Relaxed structures from a DFT study of these cases:
- Hf(NO3)4 adsorbed on a full inhibitor layer of (dimethylamino)trimethylsilane (bound by SiMe3(NMe2) → SiC5H14N* + ½ H2; 1.9 per nm²) on bare Ru(0001)
- the reaction Hf(NO3)4 → HfN4O12* (with its ring open) at a full inhibitor layer of (dimethylamino)trimethylsilane (bound by SiMe3(NMe2) → SiC5H14N* + ½ H2; 1.9 per nm²) on bare Ru(0001)
- the reaction Hf(NO3)4 → Hf(NO3)4* (between the inhibitors) at a full inhibitor layer of (dimethylamino)trimethylsilane (bound by SiMe3(NMe2) → SiC5H14N* + ½ H2; 1.9 per nm²) on bare Ru(0001)
- Hf(NO3)4 adsorbed on a full inhibitor layer of (dimethylamino)trimethylsilane (bound by SiMe3(NMe2) → SiC5H14N* + ½ H2; 1.9 per nm²), less one molecule per cell, on bare Ru(0001)
- the reaction Hf(NO3)4 → HfN4O12* (with its ring open) at a full inhibitor layer of (dimethylamino)trimethylsilane (bound by SiMe3(NMe2) → SiC5H14N* + ½ H2; 1.9 per nm²), less one molecule per cell, on bare Ru(0001)

They can include metastable forms and reference structures, such as a clean host or a free molecule. Learned potentials proposed many of the starting structures, and made any amorphous part.

A slab (C10H28HfN6O12Ru100Si2), relaxed in r2SCAN+rVV10 with the first 50 atoms held:
159
Lattice="13.485 0 0 -6.7425 11.6784 0 0 0 25" pbc="T T F"
Ru 0 1.557 6
Ru 2.697 1.557 6
Ru 5.394 1.557 6
Ru 8.091 1.557 6
Ru 10.788 1.557 6
Ru -1.349 3.893 6
Ru 1.348 3.893 6
Ru 4.045 3.893 6
Ru 6.742 3.893 6
Ru 9.439 3.893 6
Ru -2.697 6.229 6
Ru 0 6.229 6
Ru 2.697 6.229 6
Ru 5.394 6.229 6
Ru 8.091 6.229 6
Ru -4.046 8.564 6
Ru -1.349 8.564 6
Ru 1.348 8.564 6
Ru 4.045 8.564 6
Ru 6.742 8.564 6
Ru -5.394 10.9 6
Ru -2.697 10.9 6
Ru 0 10.9 6
Ru 2.697 10.9 6
Ru 5.394 10.9 6
Ru 1.348 0.779 8.126
Ru 4.045 0.779 8.126
Ru 6.742 0.779 8.126
Ru 9.439 0.779 8.126
Ru 12.136 0.779 8.126
Ru 0 3.114 8.126
Ru 2.697 3.114 8.126
Ru 5.394 3.114 8.126
Ru 8.091 3.114 8.126
Ru 10.788 3.114 8.126
Ru -1.349 5.45 8.126
Ru 1.348 5.45 8.126
Ru 4.045 5.45 8.126
Ru 6.742 5.45 8.126
Ru 9.439 5.45 8.126
Ru -2.697 7.786 8.126
Ru 0 7.786 8.126
Ru 2.697 7.786 8.126
Ru 5.394 7.786 8.126
Ru 8.091 7.786 8.126
Ru -4.046 10.121 8.126
Ru -1.349 10.121 8.126
Ru 1.348 10.121 8.126
Ru 4.045 10.121 8.126
Ru 6.742 10.121 8.126
Ru 2.701 1.56 10.236
Ru 4.053 3.894 10.243
Ru 9.425 3.878 10.245
Ru -2.682 6.242 10.234
Ru 5.387 6.241 10.222
Ru 8.078 6.241 10.236
Ru -1.342 8.549 10.227
Ru -4.051 8.559 10.242
Ru 4.048 8.568 10.247
Ru 6.735 8.556 10.236
Ru 0.011 10.887 10.249
Ru 5.39 10.897 10.248
Ru 0.005 1.57 10.255
Ru 5.388 1.561 10.251
Ru 8.094 1.564 10.263
Ru 10.788 1.568 10.268
Ru -1.331 3.88 10.289
Ru 1.339 3.894 10.255
Ru 6.748 3.88 10.251
Ru -0.005 6.224 10.27
Ru 2.684 6.231 10.253
Ru 1.34 8.577 10.267
Ru -5.377 10.904 10.259
Ru -2.703 10.887 10.257
Ru 2.698 10.89 10.257
Ru 9.49 5.415 12.242
Ru 1.314 0.742 12.32
Ru 4.018 0.764 12.285
Ru 6.704 0.766 12.278
Ru 9.467 0.771 12.3
Ru 12.151 0.757 12.297
Ru 2.712 3.113 12.274
Ru 5.355 3.139 12.321
Ru 10.787 3.18 12.334
Ru 6.695 5.447 12.335
Ru 1.336 5.485 12.286
Ru 3.998 5.497 12.26
Ru -2.69 7.841 12.338
Ru -0.002 7.772 12.306
Ru 2.706 7.774 12.287
Ru 5.382 7.791 12.29
Ru 8.067 7.761 12.342
Ru -4.032 10.066 12.337
Ru 4.062 10.078 12.277
Ru 6.738 10.136 12.309
Ru -1.308 10.181 12.307
Ru 0.091 3.116 12.419
Ru 8.112 3.101 12.375
Ru -1.394 5.456 12.352
Ru 1.402 10.133 12.393
O 10.566 4.74 13.868
C 0.052 0.134 13.981
N -4.335 7.739 14.057
O -3.513 8.843 14.129
C -1.101 11.362 14.093
H 12.436 0.466 14.162
H 6.244 0.653 14.201
N 6.268 4.884 14.154
O 8.303 3.21 14.284
O 5.468 3.891 14.34
H 9.858 0.191 14.384
H 2.794 3.229 14.394
H 6.811 10.771 14.404
H -2.063 11.652 14.543
H 8.237 0.893 14.738
N 0.668 2.997 14.684
H 1.862 4.748 14.659
H -0.204 7.844 14.689
N 1.578 10.414 14.65
C 1.943 3.691 14.939
H 3.485 9.532 14.896
C 8.907 0.061 14.954
H -0.399 4.79 14.995
O 9.323 6.949 15.03
H 2.136 8.391 14.981
H 3.292 1.268 15.149
H -1.341 3.315 15.201
O 6.851 5.321 15.184
Si 0.787 1.262 15.291
C 2.46 9.394 15.261
Si -0.123 10.296 15.29
C -0.376 3.772 15.392
Hf 9.012 4.724 15.35
C -0.545 8.497 15.507
H -1.627 8.367 15.583
H -4.111 11.42 15.744
C 2.529 0.831 15.791
H 9.201 0.141 16.008
H 2.23 3.644 16
O 10.192 2.923 16.183
H -0.092 8.122 16.43
H 2.468 9.488 16.355
H -0.175 3.816 16.468
H 12.144 1.197 16.609
C -0.278 1.045 16.799
H 2.723 1.143 16.821
H 6.739 0.506 16.927
O 10.636 4.892 16.899
C -0.184 11.108 16.97
H 13.345 0.012 17.135
N 10.748 3.628 17.097
O 8.005 3.847 17.157
O 8.222 5.978 17.164
H -1.181 10.958 17.394
H 0.004 1.695 17.629
H 0.529 10.669 17.672
N 7.741 4.963 17.757
O 11.319 3.164 18.044
O 7.103 5.013 18.771

A slab (C10H28HfN6O12Ru100Si2), relaxed in r2SCAN+rVV10 with the first 50 atoms held:
159
Lattice="13.485 0 0 -6.7425 11.6784 0 0 0 25" pbc="T T F"
Ru 0 1.557 6
Ru 2.697 1.557 6
Ru 5.394 1.557 6
Ru 8.091 1.557 6
Ru 10.788 1.557 6
Ru -1.349 3.893 6
Ru 1.348 3.893 6
Ru 4.045 3.893 6
Ru 6.742 3.893 6
Ru 9.439 3.893 6
Ru -2.697 6.229 6
Ru 0 6.229 6
Ru 2.697 6.229 6
Ru 5.394 6.229 6
Ru 8.091 6.229 6
Ru -4.046 8.564 6
Ru -1.349 8.564 6
Ru 1.348 8.564 6
Ru 4.045 8.564 6
Ru 6.742 8.564 6
Ru -5.394 10.9 6
Ru -2.697 10.9 6
Ru 0 10.9 6
Ru 2.697 10.9 6
Ru 5.394 10.9 6
Ru 1.348 0.779 8.126
Ru 4.045 0.779 8.126
Ru 6.742 0.779 8.126
Ru 9.439 0.779 8.126
Ru 12.136 0.779 8.126
Ru 0 3.114 8.126
Ru 2.697 3.114 8.126
Ru 5.394 3.114 8.126
Ru 8.091 3.114 8.126
Ru 10.788 3.114 8.126
Ru -1.349 5.45 8.126
Ru 1.348 5.45 8.126
Ru 4.045 5.45 8.126
Ru 6.742 5.45 8.126
Ru 9.439 5.45 8.126
Ru -2.697 7.786 8.126
Ru 0 7.786 8.126
Ru 2.697 7.786 8.126
Ru 5.394 7.786 8.126
Ru 8.091 7.786 8.126
Ru -4.046 10.121 8.126
Ru -1.349 10.121 8.126
Ru 1.348 10.121 8.126
Ru 4.045 10.121 8.126
Ru 6.742 10.121 8.126
Ru 2.699 1.561 10.238
Ru 6.74 3.883 10.231
Ru -0.002 6.231 10.246
Ru 5.392 6.221 10.245
Ru 8.089 6.204 10.234
Ru -4.024 8.569 10.23
Ru 6.716 8.555 10.218
Ru -5.382 10.922 10.246
Ru 5.379 10.903 10.249
Ru 0.008 1.571 10.261
Ru 5.392 1.571 10.252
Ru 8.1 1.562 10.253
Ru 10.787 1.561 10.266
Ru -1.34 3.893 10.257
Ru 1.347 3.886 10.262
Ru 4.049 3.9 10.255
Ru 9.431 3.898 10.267
Ru -2.697 6.227 10.263
Ru 2.698 6.23 10.262
Ru -1.349 8.559 10.254
Ru 1.337 8.57 10.266
Ru 4.034 8.575 10.256
Ru -2.691 10.888 10.273
Ru 0.005 10.881 10.259
Ru 2.688 10.899 10.258
Ru 8.106 7.832 12.199
Ru 1.295 0.794 12.336
Ru 4.04 0.772 12.3
Ru 6.715 0.801 12.296
Ru 9.444 0.805 12.298
Ru 12.164 0.759 12.315
Ru 2.717 3.115 12.299
Ru 5.376 3.138 12.295
Ru 8.1 3.116 12.301
Ru 10.757 3.127 12.303
Ru 4.009 5.434 12.294
Ru 9.446 5.424 12.288
Ru -1.352 5.482 12.283
Ru 1.362 5.474 12.292
Ru -0.001 7.771 12.295
Ru 2.69 7.775 12.294
Ru 5.369 7.768 12.337
Ru -4.091 10.092 12.313
Ru 4.055 10.119 12.283
Ru 6.763 10.069 12.265
Ru -0.008 3.171 12.399
Ru 6.721 5.446 12.435
Ru -2.685 7.76 12.362
Ru 1.392 10.109 12.41
Ru -1.328 10.174 12.354
O 8.019 9.225 13.821
H 6.296 0.79 14.135
C -1.118 11.513 14.053
C 0.206 0.498 14.151
H 12.548 0.581 14.239
N 6.773 6.247 14.2
O 6.069 7.387 14.376
H 4.681 0.21 14.507
O -3.467 7.657 14.549
H -2.117 4.043 14.588
H -6.345 11.193 14.579
H 8.864 0.597 14.708
H 3.044 2.647 14.721
N -0.132 3.295 14.685
N 1.511 10.23 14.691
H 3.45 11.077 14.695
H -0.072 5.408 14.825
H 3.069 8.808 14.848
H 11.484 2.293 14.88
H 1.515 4.612 14.899
H 1.437 8.12 14.966
C -1.552 3.261 15.112
O 7.723 6.214 15.104
H -0.889 8.185 15.063
C 2.452 11.3 15.095
C 0.471 4.541 15.211
Si 0.717 1.829 15.336
C 2.06 8.967 15.251
Si -0.17 10.538 15.347
C 2.531 2.171 15.568
O -2.223 6.181 15.605
N -3.138 6.958 15.588
Hf 7.911 8.309 15.592
H 3.027 1.213 15.75
C -0.909 8.929 15.861
O 6.193 9.648 15.995
O -4.17 10.043 15.955
H -1.952 9.13 16.112
H -1.647 3.451 16.187
H 2.537 11.367 16.186
H 0.419 4.568 16.309
H 2.14 9.021 16.344
H 2.689 2.797 16.452
O -3.894 7.184 16.593
H 7.076 0.941 16.662
H -0.415 8.522 16.746
N 5.617 8.86 16.851
C -0.038 11.614 16.87
H 12.509 1.062 17.02
C 0.047 1.442 17.042
O 6.251 7.774 17.044
N -4.344 10.11 17.235
H 5.698 0.034 17.29
O 4.583 9.143 17.386
H 0.671 0.669 17.498
H 0.592 11.168 17.643
H 0.08 2.306 17.712
O -5.178 9.253 17.667
O -3.774 10.908 17.926

A slab (C10H28HfN6O12Ru100Si2), relaxed in r2SCAN+rVV10 with the first 50 atoms held:
159
Lattice="13.485 0 0 -6.7425 11.6784 0 0 0 25" pbc="T T F"
Ru 0 1.557 6
Ru 2.697 1.557 6
Ru 5.394 1.557 6
Ru 8.091 1.557 6
Ru 10.788 1.557 6
Ru -1.349 3.893 6
Ru 1.348 3.893 6
Ru 4.045 3.893 6
Ru 6.742 3.893 6
Ru 9.439 3.893 6
Ru -2.697 6.229 6
Ru 0 6.229 6
Ru 2.697 6.229 6
Ru 5.394 6.229 6
Ru 8.091 6.229 6
Ru -4.046 8.564 6
Ru -1.349 8.564 6
Ru 1.348 8.564 6
Ru 4.045 8.564 6
Ru 6.742 8.564 6
Ru -5.394 10.9 6
Ru -2.697 10.9 6
Ru 0 10.9 6
Ru 2.697 10.9 6
Ru 5.394 10.9 6
Ru 1.348 0.779 8.126
Ru 4.045 0.779 8.126
Ru 6.742 0.779 8.126
Ru 9.439 0.779 8.126
Ru 12.136 0.779 8.126
Ru 0 3.114 8.126
Ru 2.697 3.114 8.126
Ru 5.394 3.114 8.126
Ru 8.091 3.114 8.126
Ru 10.788 3.114 8.126
Ru -1.349 5.45 8.126
Ru 1.348 5.45 8.126
Ru 4.045 5.45 8.126
Ru 6.742 5.45 8.126
Ru 9.439 5.45 8.126
Ru -2.697 7.786 8.126
Ru 0 7.786 8.126
Ru 2.697 7.786 8.126
Ru 5.394 7.786 8.126
Ru 8.091 7.786 8.126
Ru -4.046 10.121 8.126
Ru -1.349 10.121 8.126
Ru 1.348 10.121 8.126
Ru 4.045 10.121 8.126
Ru 6.742 10.121 8.126
Ru 2.687 1.568 10.249
Ru 4.047 3.888 10.226
Ru -2.705 6.226 10.249
Ru -0.003 6.234 10.238
Ru 8.097 6.227 10.246
Ru -4.05 8.559 10.244
Ru -1.343 8.559 10.226
Ru 4.032 8.576 10.217
Ru 6.747 8.555 10.235
Ru -2.688 10.89 10.246
Ru 5.38 10.903 10.239
Ru 0.009 1.567 10.257
Ru 5.405 1.577 10.252
Ru 8.103 1.559 10.255
Ru 10.78 1.564 10.258
Ru -1.338 3.884 10.255
Ru 1.352 3.883 10.267
Ru 6.746 3.887 10.266
Ru 9.442 3.895 10.258
Ru 2.704 6.223 10.265
Ru 5.391 6.213 10.269
Ru 1.348 8.576 10.281
Ru -5.376 10.912 10.27
Ru 0.012 10.888 10.253
Ru 2.683 10.898 10.279
Ru 4.042 0.732 12.281
Ru 1.281 0.792 12.349
Ru 6.716 0.805 12.296
Ru 9.458 0.797 12.302
Ru 12.148 0.78 12.303
Ru 2.693 3.095 12.324
Ru 5.446 3.101 12.335
Ru 8.096 3.107 12.305
Ru 10.764 3.132 12.297
Ru 6.821 5.446 12.341
Ru 9.469 5.434 12.293
Ru -1.357 5.476 12.28
Ru 1.276 5.489 12.288
Ru 2.712 7.733 12.318
Ru -2.652 7.769 12.273
Ru 0.001 7.763 12.288
Ru 5.368 7.796 12.304
Ru -4.025 10.093 12.329
Ru 4.074 10.116 12.313
Ru 6.706 10.122 12.255
Ru -1.335 10.173 12.315
Ru 0.028 3.157 12.403
Ru 4.018 5.476 12.397
Ru 8.159 7.803 12.398
Ru 1.349 10.126 12.413
O 4.076 3.821 13.609
O 4.101 6.977 13.891
O 5.362 9.309 13.901
C -1.277 11.523 14.019
C 0.057 0.4 14.113
H 12.39 0.519 14.182
H 6.198 0.718 14.183
N 8.33 8.556 14.203
H 4.518 0.253 14.441
O -4.369 9.578 14.364
O 6.517 5.809 14.481
H 6.939 11.077 14.547
N 0.035 3.288 14.717
N 1.261 10.285 14.719
H 8.3 0.723 14.833
H -1.605 4.627 14.758
H 0.647 5.314 14.76
H -0.901 7.928 14.794
H 3.04 11.425 14.771
H 11.426 2.916 14.853
H 1.973 4.134 14.89
H 3.003 1.972 15.049
H 1.486 8.184 14.983
H 2.971 9.132 15.041
Hf 5.58 7.707 15.107
C -1.322 3.657 15.183
C 0.951 4.348 15.194
C 2.022 11.474 15.178
O 7.623 8.299 15.262
C 1.923 9.116 15.338
Si -0.478 10.369 15.262
Si 0.54 1.66 15.379
H -2.27 8.74 15.541
N 4.621 3.84 15.648
N 7.059 5.436 15.641
C -1.177 8.668 15.551
O 7.865 4.557 15.717
C 2.342 1.6 15.831
H 2.578 0.542 15.994
O 4.156 4.764 16.128
H -1.36 3.733 16.276
H 0.91 4.447 16.288
H 2.09 11.497 16.273
H 1.859 9.161 16.433
H -0.869 8.3 16.535
O 6.626 6.154 16.588
O 4.03 7.522 16.675
H 11.991 1.26 16.795
H 2.548 2.137 16.76
O 5.453 9.12 16.844
H 6.485 0.609 16.87
C -0.532 11.232 16.926
C -0.416 1.332 16.956
H -1.558 11.177 17.301
H -0.084 0.367 17.351
N 4.427 8.545 17.36
H -0.236 2.083 17.729
H 0.107 10.747 17.669
O 3.879 8.919 18.353

A slab (C10H28HfN6O12Ru100Si2), relaxed in r2SCAN+rVV10 with the first 50 atoms held:
159
Lattice="13.485 0 0 -6.7425 11.6784 0 0 0 25" pbc="T T F"
Ru 0 1.557 6
Ru 2.697 1.557 6
Ru 5.394 1.557 6
Ru 8.091 1.557 6
Ru 10.788 1.557 6
Ru -1.349 3.893 6
Ru 1.348 3.893 6
Ru 4.045 3.893 6
Ru 6.742 3.893 6
Ru 9.439 3.893 6
Ru -2.697 6.229 6
Ru 0 6.229 6
Ru 2.697 6.229 6
Ru 5.394 6.229 6
Ru 8.091 6.229 6
Ru -4.046 8.564 6
Ru -1.349 8.564 6
Ru 1.348 8.564 6
Ru 4.045 8.564 6
Ru 6.742 8.564 6
Ru -5.394 10.9 6
Ru -2.697 10.9 6
Ru 0 10.9 6
Ru 2.697 10.9 6
Ru 5.394 10.9 6
Ru 1.348 0.779 8.126
Ru 4.045 0.779 8.126
Ru 6.742 0.779 8.126
Ru 9.439 0.779 8.126
Ru 12.136 0.779 8.126
Ru 0 3.114 8.126
Ru 2.697 3.114 8.126
Ru 5.394 3.114 8.126
Ru 8.091 3.114 8.126
Ru 10.788 3.114 8.126
Ru -1.349 5.45 8.126
Ru 1.348 5.45 8.126
Ru 4.045 5.45 8.126
Ru 6.742 5.45 8.126
Ru 9.439 5.45 8.126
Ru -2.697 7.786 8.126
Ru 0 7.786 8.126
Ru 2.697 7.786 8.126
Ru 5.394 7.786 8.126
Ru 8.091 7.786 8.126
Ru -4.046 10.121 8.126
Ru -1.349 10.121 8.126
Ru 1.348 10.121 8.126
Ru 4.045 10.121 8.126
Ru 6.742 10.121 8.126
Ru 2.691 1.571 10.243
Ru 8.102 1.56 10.249
Ru 4.034 3.885 10.214
Ru 9.449 3.887 10.233
Ru -2.705 6.228 10.248
Ru -0.007 6.234 10.24
Ru -4.05 8.558 10.242
Ru -1.346 8.554 10.223
Ru 4.03 8.579 10.216
Ru 6.746 8.559 10.233
Ru -2.69 10.889 10.242
Ru 5.38 10.902 10.244
Ru 0.01 1.568 10.257
Ru 5.402 1.583 10.252
Ru 10.78 1.567 10.258
Ru -1.338 3.884 10.252
Ru 1.354 3.878 10.265
Ru 6.749 3.89 10.275
Ru 2.702 6.226 10.262
Ru 5.396 6.204 10.27
Ru 8.097 6.222 10.251
Ru 1.347 8.572 10.279
Ru -5.379 10.912 10.268
Ru 0.01 10.88 10.257
Ru 2.685 10.893 10.277
Ru 4.037 0.723 12.284
Ru 6.718 0.749 12.276
Ru 1.291 0.798 12.347
Ru 9.48 0.779 12.304
Ru 12.154 0.787 12.31
Ru 2.685 3.091 12.332
Ru 10.755 3.122 12.295
Ru 9.466 5.433 12.291
Ru -1.361 5.468 12.276
Ru 1.274 5.484 12.285
Ru 2.711 7.733 12.315
Ru -2.659 7.76 12.274
Ru -0.004 7.76 12.286
Ru 5.363 7.775 12.291
Ru -4.026 10.096 12.319
Ru 4.074 10.12 12.32
Ru 6.707 10.128 12.261
Ru -1.345 10.16 12.309
Ru 5.441 3.097 12.425
Ru 8.107 3.08 12.414
Ru 0.034 3.159 12.405
Ru 4.019 5.495 12.38
Ru 6.822 5.492 12.357
Ru 8.151 7.807 12.392
Ru 1.351 10.113 12.41
O 3.976 3.895 13.589
N 6.788 2.942 13.857
O 4.082 6.972 13.893
O 5.341 9.32 13.895
C -1.299 11.449 14.035
C 0.094 0.438 14.129
H 6.195 0.597 14.212
H 12.433 0.582 14.208
N 8.305 8.592 14.193
H 4.499 0.195 14.447
O -4.365 9.589 14.358
O 6.532 5.837 14.527
H 6.966 11.116 14.566
N 0.073 3.328 14.711
H 0.665 5.361 14.706
N 1.249 10.257 14.724
H 8.243 0.705 14.841
H -1.593 4.637 14.757
H -0.865 7.845 14.76
H 3.003 11.434 14.789
H 11.471 2.918 14.869
H 2.01 4.203 14.914
H 3.089 2.109 15.041
H 1.524 8.161 14.991
O 6.737 2.868 15.06
Hf 5.533 7.716 15.106
H 2.987 9.147 15.055
C -1.287 3.674 15.186
C 0.974 4.411 15.174
O 7.576 8.365 15.239
C 1.981 11.465 15.186
C 1.937 9.105 15.346
Si -0.494 10.292 15.272
Si 0.618 1.712 15.375
H -2.246 8.62 15.523
C -1.152 8.57 15.53
O 8.284 5.096 15.67
N 7.251 5.687 15.652
C 2.428 1.701 15.806
H 2.698 0.651 15.963
H -1.316 3.76 16.278
H 0.897 4.544 16.262
H 2.039 11.493 16.28
H 1.865 9.149 16.442
H -0.836 8.189 16.506
O 6.705 6.297 16.612
H 2.61 2.234 16.743
O 3.997 7.38 16.665
H 12.104 1.291 16.837
H 6.436 0.518 16.884
O 5.306 9.073 16.862
C -0.569 11.139 16.939
C -0.302 1.383 16.973
H -1.598 11.074 17.306
H 0.055 0.43 17.374
N 4.338 8.401 17.381
H -0.117 2.146 17.735
H 0.068 10.657 17.686
O 3.795 8.697 18.401
